Relaxed structures from a DFT study of Ga on In's site next to interstitial H in In2O3 (Ia-3)

They can include metastable forms and reference structures, such as a clean host or a free molecule. Learned potentials proposed many of the starting structures, and made any amorphous part.

A periodic cell (GaHIn63O96, charge +1), relaxed in HSE06:
161
Lattice="-10.1395 0 10.1395 -10.1395 0 -10.1395 0 -10.1395 -10.1395" pbc="T T T"
In -10.464 -10.137 -17.743
O -8.941 -9.022 -16.767
O -11.711 -8.942 -16.344
In -10.136 -7.608 -15.547
In -7.599 -9.802 -15.203
O -13.642 -8.944 -14.096
O -9.024 -8.579 -14.004
O -11.257 -6.634 -14.022
O -6.265 -9.018 -13.624
In -12.673 -7.606 -12.675
In -7.608 -7.605 -12.671
In -10.486 -5.066 -12.678
In -4.737 -10.12 -12.635
O -11.327 -9.025 -11.702
O -8.939 -6.186 -11.71
O -14.092 -8.577 -11.336
O -6.151 -6.649 -11.314
O -11.704 -6.262 -11.259
O -11.261 -3.499 -11.336
O -8.558 -8.933 -11.229
O -4.027 -8.52 -11.13
In -10.15 -7.605 -10.479
In -2.487 -9.795 -10.191
In -7.626 -5.397 -10.155
In -12.676 -9.802 -10.137
In -12.678 -4.726 -10.143
Ga -5.174 -7.47 -9.924
In -15.208 -7.607 -9.796
In -10.141 -2.533 -9.8
O -6.388 -8.845 -9.134
O -3.654 -6.449 -9.123
O -16.777 -8.949 -9.021
O -1.111 -8.555 -8.962
O -9.019 -6.642 -8.952
O -13.643 -6.26 -9.019
O -8.58 -3.874 -9.026
O -11.705 -1.185 -9.015
O -11.261 -8.579 -8.94
O -14.097 -3.493 -8.942
O -6.253 -6.206 -8.656
O -14.016 -9.024 -8.572
O -16.402 -6.186 -8.572
O -11.333 -3.96 -8.577
O -8.94 -1.114 -8.577
O -3.643 -9.322 -8.328
H -3.248 -9.988 -7.733
In -17.737 -7.605 -7.599
In -12.678 -7.607 -7.6
In -7.578 -7.583 -7.638
In -2.494 -7.542 -7.63
In -14.869 -5.072 -7.602
In -9.794 -5.071 -7.603
In -4.76 -5.105 -7.619
In -12.658 -2.564 -7.593
In -7.604 -2.537 -7.605
O -8.926 -9.01 -6.67
O -11.332 -6.185 -6.634
O -1.193 -6.17 -6.641
O -6.272 -3.973 -6.646
O -16.408 -3.946 -6.642
O -14.014 -1.101 -6.646
O -16.32 -8.578 -6.251
O -6.195 -8.569 -6.289
O -3.951 -6.646 -6.295
O -9.028 -3.502 -6.266
O -11.259 -1.562 -6.261
O -11.708 -8.946 -6.169
O -14.093 -6.639 -6.25
O -18.715 -6.265 -6.181
O -8.56 -6.264 -6.201
O -13.648 -3.878 -6.18
O -3.517 -3.892 -6.198
O -6.633 -1.2 -6.188
In -10.139 -7.595 -5.417
In -15.21 -2.539 -5.411
In -5.068 -2.541 -5.416
In -7.625 -9.785 -5.068
In -12.672 -5.419 -5.062
In -2.541 -5.408 -5.069
In -17.75 -4.724 -5.07
In -7.607 -4.727 -5.071
In -12.657 -0.343 -5.045
In -15.212 -7.604 -4.713
In -5.065 -7.608 -4.734
In -10.136 -2.536 -4.724
O -6.631 -6.27 -3.964
O -11.709 -3.872 -3.958
O -1.572 -3.873 -3.958
O -8.57 -1.196 -3.952
O -13.649 -8.94 -3.875
O -9.028 -8.566 -3.885
O -11.265 -6.635 -3.862
O -16.78 -6.259 -3.937
O -16.332 -3.498 -3.882
O -6.185 -3.508 -3.878
O -14.092 -1.566 -3.88
O -3.965 -1.553 -3.874
O -6.263 -9.025 -3.522
O -14.023 -6.184 -3.488
O -3.876 -6.187 -3.516
O -19.091 -3.95 -3.507
O -8.944 -3.957 -3.505
O -11.329 -1.117 -3.496
In -9.799 -10.135 -2.545
In -12.706 -7.575 -2.489
In -7.6 -7.602 -2.541
In -15.559 -5.055 -2.543
In -10.484 -5.066 -2.537
In -5.413 -5.07 -2.539
In -17.752 -2.527 -2.541
In -12.673 -2.538 -2.53
In -7.605 -2.54 -2.535
In -2.543 -2.533 -2.545
In -14.869 -0.002 -2.535
In -9.79 -0.004 -2.527
O -11.347 -9.004 -1.586
O -8.945 -6.183 -1.569
O -14.02 -3.958 -1.567
O -3.878 -3.947 -1.567
O -16.406 -1.118 -1.569
O -6.258 -1.123 -1.561
O -6.183 -6.637 -1.198
O -11.263 -3.513 -1.196
O -19.17 -1.559 -1.197
O -9.015 -1.558 -1.195
O -8.578 -8.946 -1.127
O -11.708 -6.263 -1.093
O -16.782 -3.88 -1.129
O -6.632 -3.874 -1.111
O -13.648 -1.201 -1.11
O -3.501 -1.171 -1.124
In -10.119 -7.595 -0.349
In -15.211 -2.544 -0.344
In -5.068 -2.535 -0.342
In -7.6 -5.412 -0.001
In -12.706 -4.762 -0.006
In -17.741 -0.344 -0.004
In -7.572 -0.314 -0.017
In -10.146 -2.532 0.329
O -8.586 -3.866 1.106
O -11.705 -1.211 1.116
O -9.015 -6.632 1.197
O -14.101 -3.577 1.188
O -16.316 -1.577 1.192
O -6.205 -1.543 1.193
O -11.358 -3.991 1.551
O -8.925 -1.081 1.551
In -9.79 -5.067 2.527
In -12.675 -2.555 2.535
In -7.627 -2.54 2.53
In -15.55 -0.005 2.535
In -10.485 -0.001 2.536
In -5.524 -0.015 2.548
O -14.01 -1.124 3.5
O -9.033 -3.505 3.87
O -11.258 -1.567 3.872
O -6.657 -1.2 3.964
In -12.684 -0.338 5.083
In -10.147 -2.533 5.41
O -8.583 -1.189 6.179
O -11.339 -1.111 6.638

A periodic cell (GaHIn63O96, charge +1), relaxed in DD-r2SCAN (23.2% exact exchange):
161
Lattice="-10.079 0 10.079 -10.079 0 -10.079 0 -10.079 -10.079" pbc="T T T"
In -10.401 -10.076 -17.636
O -8.886 -8.97 -16.666
O -11.645 -8.886 -16.247
In -10.076 -7.563 -15.453
In -7.553 -9.744 -15.111
O -13.56 -8.888 -14.014
O -8.973 -8.527 -13.917
O -11.187 -6.595 -13.935
O -6.229 -8.966 -13.542
In -4.709 -10.058 -12.558
In -12.598 -7.56 -12.598
In -7.562 -7.559 -12.594
In -10.423 -5.035 -12.601
O -11.262 -8.973 -11.631
O -8.884 -6.145 -11.64
O -14.011 -8.525 -11.269
O -11.192 -3.477 -11.269
O -8.507 -8.876 -11.157
O -6.109 -6.611 -11.247
O -11.635 -6.226 -11.188
O -4.005 -8.469 -11.066
In -10.089 -7.558 -10.415
In -12.6 -9.744 -10.075
In -2.471 -9.737 -10.131
In -7.579 -5.365 -10.093
In -12.602 -4.698 -10.081
Ga -5.141 -7.427 -9.865
In -15.117 -7.561 -9.737
In -10.081 -2.518 -9.74
O -6.345 -8.791 -9.084
O -3.632 -6.412 -9.075
O -16.677 -8.893 -8.969
O -13.561 -6.225 -8.967
O -8.528 -3.848 -8.973
O -11.638 -1.179 -8.961
O -11.191 -8.527 -8.883
O -1.101 -8.505 -8.906
O -8.966 -6.603 -8.896
O -14.016 -3.472 -8.885
O -6.216 -6.168 -8.604
O -13.93 -8.973 -8.519
O -16.306 -6.146 -8.52
O -11.266 -3.938 -8.525
O -8.885 -1.105 -8.525
O -3.623 -9.259 -8.286
H -3.221 -9.917 -7.694
In -17.631 -7.559 -7.552
In -12.601 -7.561 -7.553
In -7.531 -7.539 -7.593
In -2.478 -7.493 -7.588
In -4.732 -5.074 -7.572
In -14.78 -5.042 -7.555
In -9.735 -5.041 -7.557
In -7.559 -2.521 -7.558
In -12.583 -2.549 -7.545
O -8.869 -8.958 -6.631
O -11.266 -6.145 -6.593
O -1.187 -6.13 -6.6
O -6.238 -3.952 -6.606
O -16.312 -3.925 -6.601
O -13.929 -1.092 -6.605
O -6.153 -8.518 -6.254
O -3.929 -6.607 -6.261
O -16.22 -8.526 -6.215
O -14.011 -6.599 -6.214
O -8.507 -6.229 -6.161
O -3.497 -3.867 -6.157
O -8.977 -3.481 -6.229
O -11.189 -1.552 -6.224
O -11.638 -8.889 -6.128
O -18.603 -6.229 -6.14
O -13.566 -3.852 -6.139
O -6.595 -1.195 -6.146
In -10.078 -7.548 -5.383
In -15.119 -2.523 -5.377
In -5.039 -2.525 -5.381
In -7.578 -9.727 -5.038
In -12.596 -5.385 -5.03
In -2.526 -5.375 -5.038
In -17.644 -4.696 -5.038
In -7.562 -4.7 -5.039
In -12.582 -0.34 -5.014
In -15.121 -7.558 -4.685
In -5.034 -7.562 -4.707
In -10.076 -2.52 -4.695
O -13.567 -8.884 -3.854
O -8.975 -8.514 -3.859
O -16.68 -6.223 -3.916
O -6.591 -6.235 -3.943
O -11.638 -3.847 -3.935
O -1.564 -3.847 -3.936
O -16.232 -3.476 -3.855
O -6.145 -3.487 -3.852
O -14.01 -1.557 -3.853
O -8.518 -1.19 -3.93
O -11.194 -6.597 -3.835
O -3.946 -1.543 -3.847
O -6.227 -8.975 -3.5
O -13.937 -6.144 -3.466
O -3.851 -6.147 -3.494
O -18.975 -3.929 -3.485
O -8.889 -3.935 -3.482
O -11.263 -1.107 -3.472
In -9.741 -10.074 -2.53
In -7.553 -7.556 -2.526
In -12.63 -7.529 -2.473
In -15.465 -5.025 -2.526
In -10.42 -5.036 -2.52
In -5.38 -5.04 -2.522
In -17.646 -2.512 -2.524
In -12.597 -2.523 -2.514
In -7.559 -2.524 -2.518
In -2.528 -2.518 -2.529
In -14.78 -0.001 -2.519
In -9.732 -0.003 -2.51
O -11.28 -8.952 -1.578
O -8.887 -6.143 -1.559
O -13.934 -3.937 -1.557
O -3.853 -3.926 -1.557
O -16.31 -1.108 -1.559
O -6.223 -1.113 -1.551
O -6.143 -6.597 -1.192
O -11.193 -3.491 -1.188
O -19.058 -1.55 -1.191
O -8.963 -1.548 -1.187
O -8.525 -8.891 -1.117
O -11.636 -6.228 -1.082
O -16.681 -3.855 -1.118
O -6.593 -3.848 -1.1
O -13.566 -1.196 -1.099
O -3.48 -1.167 -1.113
In -10.057 -7.55 -0.347
In -15.12 -2.529 -0.34
In -5.037 -2.519 -0.338
In -7.554 -5.378 0
In -12.631 -4.735 -0.004
In -17.635 -0.341 -0.003
In -7.525 -0.31 -0.014
In -10.085 -2.517 0.328
O -8.534 -3.841 1.098
O -11.635 -1.205 1.109
O -8.964 -6.593 1.193
O -14.02 -3.554 1.185
O -16.216 -1.567 1.189
O -6.163 -1.535 1.189
O -11.292 -3.97 1.544
O -8.868 -1.071 1.544
In -9.732 -5.036 2.513
In -12.6 -2.539 2.521
In -7.58 -2.525 2.516
In -15.457 -0.004 2.522
In -10.421 -0.001 2.523
In -5.485 -0.015 2.534
O -13.925 -1.114 3.481
O -8.981 -3.483 3.846
O -11.189 -1.557 3.848
O -6.617 -1.194 3.944
In -12.609 -0.334 5.054
In -10.087 -2.517 5.379
O -8.531 -1.184 6.14
O -11.274 -1.102 6.599

A periodic cell (GaHIn63O96, charge +1), relaxed in r2SCAN:
161
Lattice="-10.1569 0 10.1569 -10.1569 0 -10.1569 0 -10.1569 -10.1569" pbc="T T T"
In -10.481 -10.154 -17.772
O -8.955 -9.038 -16.796
O -11.735 -8.956 -16.373
In -10.154 -7.621 -15.573
In -7.612 -9.819 -15.228
O -13.663 -8.958 -14.121
O -9.041 -8.592 -14.027
O -11.275 -6.647 -14.045
O -6.277 -9.034 -13.645
In -4.745 -10.135 -12.654
In -12.695 -7.618 -12.696
In -7.62 -7.617 -12.692
In -10.505 -5.074 -12.699
O -11.348 -9.041 -11.723
O -8.955 -6.195 -11.732
O -14.117 -8.59 -11.355
O -11.28 -3.502 -11.355
O -6.159 -6.663 -11.334
O -11.726 -6.273 -11.277
O -8.572 -8.946 -11.246
O -4.036 -8.531 -11.148
In -10.168 -7.617 -10.497
In -12.698 -9.818 -10.153
In -2.491 -9.811 -10.208
In -7.638 -5.407 -10.172
In -12.7 -4.733 -10.159
Ga -5.182 -7.482 -9.941
In -15.234 -7.619 -9.812
In -10.159 -2.537 -9.815
O -6.395 -8.859 -9.154
O -3.659 -6.459 -9.143
O -16.807 -8.963 -9.037
O -11.279 -8.591 -8.954
O -1.11 -8.569 -8.976
O -9.034 -6.655 -8.967
O -13.665 -6.271 -9.034
O -8.592 -3.879 -9.041
O -14.122 -3.498 -8.955
O -11.728 -1.188 -9.03
O -6.261 -6.219 -8.673
O -14.039 -9.041 -8.584
O -16.431 -6.195 -8.585
O -11.352 -3.967 -8.59
O -8.955 -1.115 -8.59
O -3.65 -9.332 -8.347
H -3.244 -9.996 -7.75
In -7.589 -7.599 -7.653
In -17.767 -7.617 -7.61
In -12.699 -7.619 -7.612
In -2.498 -7.552 -7.647
In -14.894 -5.081 -7.613
In -9.81 -5.08 -7.616
In -4.767 -5.114 -7.631
In -12.68 -2.568 -7.604
In -7.617 -2.541 -7.617
O -8.941 -9.026 -6.683
O -1.195 -6.178 -6.652
O -16.437 -3.954 -6.653
O -6.284 -3.981 -6.659
O -14.039 -1.103 -6.656
O -11.351 -6.194 -6.645
O -16.347 -8.591 -6.262
O -6.203 -8.583 -6.3
O -14.118 -6.652 -6.261
O -3.957 -6.66 -6.307
O -9.045 -3.507 -6.276
O -11.276 -1.565 -6.271
O -11.729 -8.96 -6.177
O -18.746 -6.276 -6.19
O -8.57 -6.277 -6.212
O -13.67 -3.884 -6.187
O -3.523 -3.899 -6.207
O -6.647 -1.203 -6.196
In -10.155 -7.606 -5.425
In -15.236 -2.543 -5.418
In -5.077 -2.545 -5.424
In -7.637 -9.802 -5.077
In -12.693 -5.428 -5.069
In -2.545 -5.417 -5.077
In -17.781 -4.732 -5.078
In -7.62 -4.736 -5.079
In -12.679 -0.343 -5.053
In -15.238 -7.617 -4.72
In -5.073 -7.621 -4.742
In -10.154 -2.54 -4.731
O -6.643 -6.281 -3.972
O -11.73 -3.878 -3.964
O -1.577 -3.878 -3.965
O -8.583 -1.198 -3.959
O -13.671 -8.953 -3.882
O -9.044 -8.579 -3.89
O -11.283 -6.65 -3.866
O -16.81 -6.27 -3.945
O -16.359 -3.502 -3.886
O -6.195 -3.513 -3.883
O -14.117 -1.57 -3.883
O -3.976 -1.555 -3.878
O -6.274 -9.043 -3.526
O -14.047 -6.192 -3.492
O -3.882 -6.196 -3.52
O -19.123 -3.958 -3.511
O -8.958 -3.965 -3.508
O -11.348 -1.118 -3.498
In -9.816 -10.152 -2.549
In -12.73 -7.586 -2.49
In -7.612 -7.615 -2.545
In -15.586 -5.064 -2.546
In -10.502 -5.074 -2.54
In -5.422 -5.079 -2.542
In -17.783 -2.531 -2.544
In -12.695 -2.542 -2.533
In -7.618 -2.544 -2.538
In -2.548 -2.536 -2.548
In -14.894 -0.002 -2.538
In -9.807 -0.003 -2.529
O -11.366 -9.019 -1.591
O -8.957 -6.192 -1.573
O -14.043 -3.966 -1.57
O -3.884 -3.954 -1.57
O -16.435 -1.118 -1.572
O -6.27 -1.123 -1.564
O -6.192 -6.649 -1.199
O -11.282 -3.517 -1.196
O -19.204 -1.563 -1.199
O -9.03 -1.561 -1.195
O -8.59 -8.961 -1.127
O -11.726 -6.274 -1.092
O -16.812 -3.886 -1.128
O -6.645 -3.879 -1.11
O -13.669 -1.204 -1.109
O -3.505 -1.174 -1.122
In -10.135 -7.608 -0.35
In -15.237 -2.548 -0.343
In -5.076 -2.539 -0.341
In -7.612 -5.421 0
In -12.728 -4.771 -0.004
In -17.771 -0.345 -0.003
In -7.583 -0.313 -0.014
In -10.163 -2.536 0.331
O -8.599 -3.872 1.108
O -11.726 -1.213 1.119
O -9.031 -6.645 1.201
O -14.127 -3.579 1.193
O -16.342 -1.581 1.196
O -6.213 -1.548 1.198
O -11.377 -3.998 1.556
O -8.939 -1.081 1.556
In -9.806 -5.075 2.532
In -12.697 -2.559 2.54
In -7.639 -2.544 2.536
In -15.577 -0.005 2.541
In -10.503 -0.001 2.542
In -5.529 -0.014 2.553
O -14.034 -1.125 3.507
O -9.049 -3.508 3.877
O -11.277 -1.571 3.88
O -6.669 -1.203 3.974
In -12.707 -0.337 5.094
In -10.165 -2.536 5.421
O -8.596 -1.192 6.19
O -11.36 -1.112 6.652
